Relaxed structures from a DFT study of SiHCl3 adsorbed on hydroxylated monoclinic ZrO2(-111), with 4.5 bridging OH per nm²

They can include metastable forms and reference structures, such as a clean host or a free molecule. Learned potentials proposed many of the starting structures, and made any amorphous part.

A slab (Cl3H13O78SiZr36), relaxed in r2SCAN+rVV10 with the first 45 atoms held:
131
Lattice="11.9703 0 0 -4.9808 11.1149 0 0 0 31" pbc="T T F"
H 0.136 2.003 5.001
H 6.455 5.707 5.001
H 0.808 9.414 5
H 7.439 2.711 5.131
H 1.79 6.416 5.131
H -3.862 10.115 5.135
O -0.314 2.757 5.399
O 6.005 6.461 5.4
O 0.357 10.167 5.4
O 7.946 3.331 5.665
O 2.297 7.037 5.664
O -3.355 10.739 5.665
O 10.665 0.424 6.316
O 5.014 4.129 6.315
O -0.636 7.834 6.316
O 4.149 0.677 6.63
O 8.146 0.699 6.563
Zr 9.684 2.355 6.648
O -1.501 4.382 6.631
O 2.496 4.404 6.561
Zr 4.033 6.059 6.648
O -3.155 8.109 6.562
O 4.819 8.087 6.63
Zr -1.617 9.764 6.647
Zr 3.741 2.632 7.046
Zr -1.91 6.337 7.046
Zr 4.411 10.042 7.046
Zr 6.226 0.108 7.101
Zr 0.575 3.813 7.1
Zr 6.894 7.518 7.101
O 1.75 2.014 7.175
O 8.07 5.719 7.178
O 2.42 9.424 7.178
Zr 0.501 0.4 7.405
Zr 6.821 4.106 7.405
Zr 1.17 7.811 7.405
O 5.89 2.14 7.743
O 0.24 5.845 7.743
O 6.559 9.55 7.743
O -0.659 2.231 8.026
O 5.661 5.936 8.027
O 0.011 9.641 8.027
O 8.57 3.07 8.241
O 2.919 6.775 8.241
O -2.731 10.48 8.24
O 3.802 3.034 8.969
O -1.854 6.715 8.989
O 4.476 10.433 8.991
O 6.689 0.191 9.313
O 1.019 3.906 9.309
O 7.356 7.596 9.325
O 0.234 0.313 9.544
O 6.571 4.021 9.548
O 0.917 7.734 9.545
Zr 5.553 2.029 9.831
Zr -0.09 5.746 9.844
Zr 6.226 9.441 9.866
O 4.244 0.46 9.989
O -1.408 4.173 10.039
O 4.914 7.875 10
Zr -0.278 2.337 10.165
Zr 6.045 6.038 10.186
Zr 0.388 9.755 10.165
Zr -2.683 10.965 10.249
Zr 8.624 3.561 10.281
Zr 2.974 7.271 10.258
O 4.098 5.438 10.432
O -1.558 9.135 10.413
O 9.749 1.736 10.454
Zr 8.447 0.147 10.584
Zr 2.767 3.875 10.557
Zr -2.878 7.567 10.587
O 1.775 1.882 10.848
O 8.121 5.567 10.91
O 2.455 9.301 10.897
O 7.303 1.98 11.083
O 1.651 5.713 11.099
O -3.994 9.402 11.103
O 4.475 2.846 11.392
O -1.101 6.607 11.441
O 5.21 10.291 11.474
O -0.219 2.832 12.202
O 6.119 6.604 12.184
O 0.453 10.249 12.189
O 3.342 7.372 12.388
O -2.313 11.066 12.375
O 9.004 3.627 12.525
O 8.169 0.119 12.706
O 2.453 3.77 12.658
O -3.205 7.459 12.691
O 6.513 3.905 12.928
Zr 1.561 1.765 12.999
Zr 2.181 9.21 13.032
Zr 7.837 5.488 13.061
O 0.235 0.194 13.184
Zr 7.622 2.097 13.24
Zr 4.556 3.286 13.32
Zr 2.155 5.814 13.316
O 0.949 7.614 13.281
Zr -3.561 9.5 13.312
Zr -1.062 7.009 13.375
Zr 5.274 10.673 13.462
O 5.766 1.495 13.689
Zr -1.178 3.687 13.793
O 0.202 5.245 13.793
O 4.191 5.238 13.772
Zr 4.978 7.277 13.769
O 6.469 8.924 13.77
O -1.469 8.954 13.771
Zr -0.697 10.965 13.775
O 3.332 1.757 14.092
O -2.3 5.483 14.125
O 3.98 9.185 14.098
O 9.621 1.655 14.233
O 0.566 2.636 14.638
O 6.688 6.299 14.718
O 1.067 10.04 14.745
O 3.031 6.857 15.021
O -2.696 10.555 14.994
H 1.592 10.595 15.336
H 1.807 0.125 15.474
H 0.459 2.278 15.523
H 6.63 5.684 15.459
H 2.588 7.598 15.452
Cl 7.471 3.301 15.605
H 8.263 0.681 15.893
O 10.348 3.115 15.942
Si 9.411 1.639 15.988
Cl 10.964 0.071 16.15
H 10.221 3.666 16.723
Cl 9.164 1.869 18.116

A slab (Cl3H13O78SiZr36), relaxed in r2SCAN+rVV10 with the first 45 atoms held:
131
Lattice="11.9703 0 0 -4.9808 11.1149 0 0 0 31" pbc="T T F"
H 0.136 2.003 5.001
H 6.455 5.707 5.001
H 0.808 9.414 5
H 7.439 2.711 5.131
H 1.79 6.416 5.131
H -3.862 10.115 5.135
O -0.314 2.757 5.399
O 6.005 6.461 5.4
O 0.357 10.167 5.4
O 7.946 3.331 5.665
O 2.297 7.037 5.664
O -3.355 10.739 5.665
O 10.665 0.424 6.316
O 5.014 4.129 6.315
O -0.636 7.834 6.316
O 4.149 0.677 6.63
O 8.146 0.699 6.563
Zr 9.684 2.355 6.648
O -1.501 4.382 6.631
O 2.496 4.404 6.561
Zr 4.033 6.059 6.648
O -3.155 8.109 6.562
O 4.819 8.087 6.63
Zr -1.617 9.764 6.647
Zr 3.741 2.632 7.046
Zr -1.91 6.337 7.046
Zr 4.411 10.042 7.046
Zr 6.226 0.108 7.101
Zr 0.575 3.813 7.1
Zr 6.894 7.518 7.101
O 1.75 2.014 7.175
O 8.07 5.719 7.178
O 2.42 9.424 7.178
Zr 0.501 0.4 7.405
Zr 6.821 4.106 7.405
Zr 1.17 7.811 7.405
O 5.89 2.14 7.743
O 0.24 5.845 7.743
O 6.559 9.55 7.743
O -0.659 2.231 8.026
O 5.661 5.936 8.027
O 0.011 9.641 8.027
O 8.57 3.07 8.241
O 2.919 6.775 8.241
O -2.731 10.48 8.24
O 3.804 3.024 8.976
O -1.857 6.717 8.986
O 4.473 10.427 8.999
O 6.694 0.196 9.319
O 1.023 3.903 9.304
O 7.352 7.598 9.326
O 0.235 0.312 9.543
O 6.57 4.019 9.549
O 0.913 7.732 9.545
Zr 5.56 2.028 9.836
Zr -0.092 5.742 9.84
Zr 6.22 9.445 9.871
O 4.244 0.466 9.991
O -1.409 4.17 10.029
O 4.916 7.876 10.016
Zr -0.274 2.333 10.149
Zr 6.041 6.04 10.179
Zr 0.39 9.757 10.166
Zr 8.625 3.552 10.281
Zr 2.969 7.269 10.259
Zr -2.681 10.966 10.251
O 9.747 1.73 10.443
O 4.095 5.436 10.416
O -1.559 9.134 10.415
Zr 8.445 0.149 10.601
Zr 2.772 3.872 10.56
Zr -2.881 7.571 10.584
O 1.785 1.882 10.844
O 8.108 5.56 10.912
O 2.454 9.296 10.896
O 7.295 1.988 11.113
O 1.649 5.704 11.089
O -3.999 9.403 11.105
O 4.524 2.881 11.415
O -1.12 6.594 11.435
O 5.221 10.298 11.5
O -0.213 2.831 12.168
O 6.101 6.552 12.199
O 0.454 10.275 12.174
O 3.338 7.351 12.38
O -2.319 11.069 12.374
O 8.996 3.621 12.497
O 8.159 0.098 12.717
O 2.45 3.766 12.656
O -3.218 7.461 12.69
Zr 1.554 1.77 12.997
Zr 2.174 9.199 13.031
Zr 7.847 5.481 13.053
O 0.234 0.197 13.206
O 6.546 3.893 13.191
O 0.934 7.602 13.231
Zr 7.644 2.074 13.294
Zr 2.148 5.811 13.307
Zr -3.559 9.508 13.314
Zr 4.553 3.276 13.351
Zr -1.071 7.011 13.364
Zr 5.274 10.664 13.493
Zr -1.17 3.693 13.738
O 5.78 1.499 13.78
O 0.187 5.245 13.754
O 4.181 5.234 13.779
Zr 4.972 7.251 13.784
O -1.479 8.951 13.75
Zr -0.695 10.957 13.778
O 6.49 8.925 13.852
O 3.326 1.755 14.089
O -2.318 5.486 14.129
O 3.995 9.142 14.065
O 9.678 1.604 14.187
O 0.55 2.672 14.629
O 1.004 9.965 14.707
O 6.699 6.264 14.755
O 3.001 6.858 15.011
O -2.686 10.544 14.999
O 8.117 2.973 15.287
H 1.55 10.535 15.281
H 0.361 2.115 15.402
H 7.192 6.758 15.419
H 1.816 0.101 15.498
H 2.564 7.593 15.457
H 10.468 3.186 15.707
Si 9.469 1.996 15.898
H 7.561 3.399 15.947
Cl 8.099 0.286 16.28
Cl 11.18 0.513 16.304
Cl 9.301 2.681 17.912

A slab (Cl3H13O78SiZr36), relaxed in r2SCAN+rVV10 with the first 45 atoms held:
131
Lattice="11.9703 0 0 -4.9808 11.1149 0 0 0 31" pbc="T T F"
H 0.136 2.003 5.001
H 6.455 5.707 5.001
H 0.808 9.414 5
H 7.439 2.711 5.131
H 1.79 6.416 5.131
H -3.862 10.115 5.135
O -0.314 2.757 5.399
O 6.005 6.461 5.4
O 0.357 10.167 5.4
O 7.946 3.331 5.665
O 2.297 7.037 5.664
O -3.355 10.739 5.665
O 10.665 0.424 6.316
O 5.014 4.129 6.315
O -0.636 7.834 6.316
O 4.149 0.677 6.63
O 8.146 0.699 6.563
Zr 9.684 2.355 6.648
O -1.501 4.382 6.631
O 2.496 4.404 6.561
Zr 4.033 6.059 6.648
O -3.155 8.109 6.562
O 4.819 8.087 6.63
Zr -1.617 9.764 6.647
Zr 3.741 2.632 7.046
Zr -1.91 6.337 7.046
Zr 4.411 10.042 7.046
Zr 6.226 0.108 7.101
Zr 0.575 3.813 7.1
Zr 6.894 7.518 7.101
O 1.75 2.014 7.175
O 8.07 5.719 7.178
O 2.42 9.424 7.178
Zr 0.501 0.4 7.405
Zr 6.821 4.106 7.405
Zr 1.17 7.811 7.405
O 5.89 2.14 7.743
O 0.24 5.845 7.743
O 6.559 9.55 7.743
O -0.659 2.231 8.026
O 5.661 5.936 8.027
O 0.011 9.641 8.027
O 8.57 3.07 8.241
O 2.919 6.775 8.241
O -2.731 10.48 8.24
O 3.798 3.019 8.975
O -1.856 6.711 8.987
O 4.474 10.429 8.995
O 6.692 0.191 9.316
O 1.021 3.903 9.308
O 7.353 7.595 9.326
O 0.235 0.315 9.544
O 6.57 4.021 9.546
O 0.915 7.732 9.545
Zr 5.557 2.027 9.831
Zr -0.091 5.742 9.843
Zr 6.221 9.446 9.873
O 4.247 0.464 10.004
O -1.408 4.17 10.041
O 4.915 7.874 10.013
Zr -0.276 2.335 10.166
Zr 6.04 6.04 10.175
Zr 0.391 9.755 10.168
Zr 8.626 3.552 10.277
Zr 2.971 7.267 10.259
Zr -2.683 10.966 10.25
O 9.746 1.732 10.448
O 4.091 5.436 10.41
O -1.558 9.135 10.408
Zr 8.451 0.143 10.595
Zr 2.769 3.873 10.562
Zr -2.877 7.571 10.582
O 1.78 1.881 10.85
O 8.109 5.556 10.912
O 2.456 9.296 10.896
O 7.294 1.988 11.094
O 1.648 5.704 11.097
O -3.993 9.404 11.097
O 4.527 2.895 11.407
O -1.108 6.606 11.436
O 5.215 10.29 11.487
O -0.224 2.827 12.2
O 6.094 6.537 12.196
O 0.451 10.24 12.188
O 3.332 7.351 12.383
O -2.308 11.067 12.377
O 8.981 3.615 12.518
O 8.17 0.099 12.713
O 2.445 3.757 12.657
O -3.213 7.465 12.682
Zr 1.549 1.757 13.005
Zr 7.836 5.486 13.049
Zr 2.18 9.192 13.03
O 0.232 0.179 13.17
O 6.546 3.888 13.233
Zr 7.634 2.072 13.262
Zr 4.543 3.268 13.345
Zr 2.143 5.804 13.314
O 0.939 7.603 13.27
Zr -3.563 9.501 13.307
Zr -1.07 7.005 13.37
Zr 5.276 10.659 13.499
O 5.749 1.475 13.702
Zr -1.185 3.682 13.793
O 0.184 5.239 13.777
O 4.175 5.229 13.77
Zr 4.969 7.25 13.784
O -1.471 8.946 13.773
O 6.483 8.909 13.802
Zr -0.695 10.956 13.779
O 3.318 1.754 14.108
O -2.333 5.489 14.111
O 3.991 9.138 14.075
O 9.682 1.665 14.213
O 0.541 2.613 14.633
O 6.696 6.278 14.747
O 1.066 10.013 14.74
O 3.014 6.846 15.019
O -2.708 10.542 14.995
H 1.624 10.558 15.314
O 7.824 2.539 15.403
H 7.188 6.717 15.448
H 1.783 0.1 15.482
H 8.371 0.192 15.52
H 0.429 2.271 15.525
H 2.571 7.582 15.457
Si 9.128 1.445 15.879
H 7.179 2.752 16.084
Cl 10.965 0.084 16.167
Cl 10.37 3.402 16.395
Cl 8.535 1.357 17.927
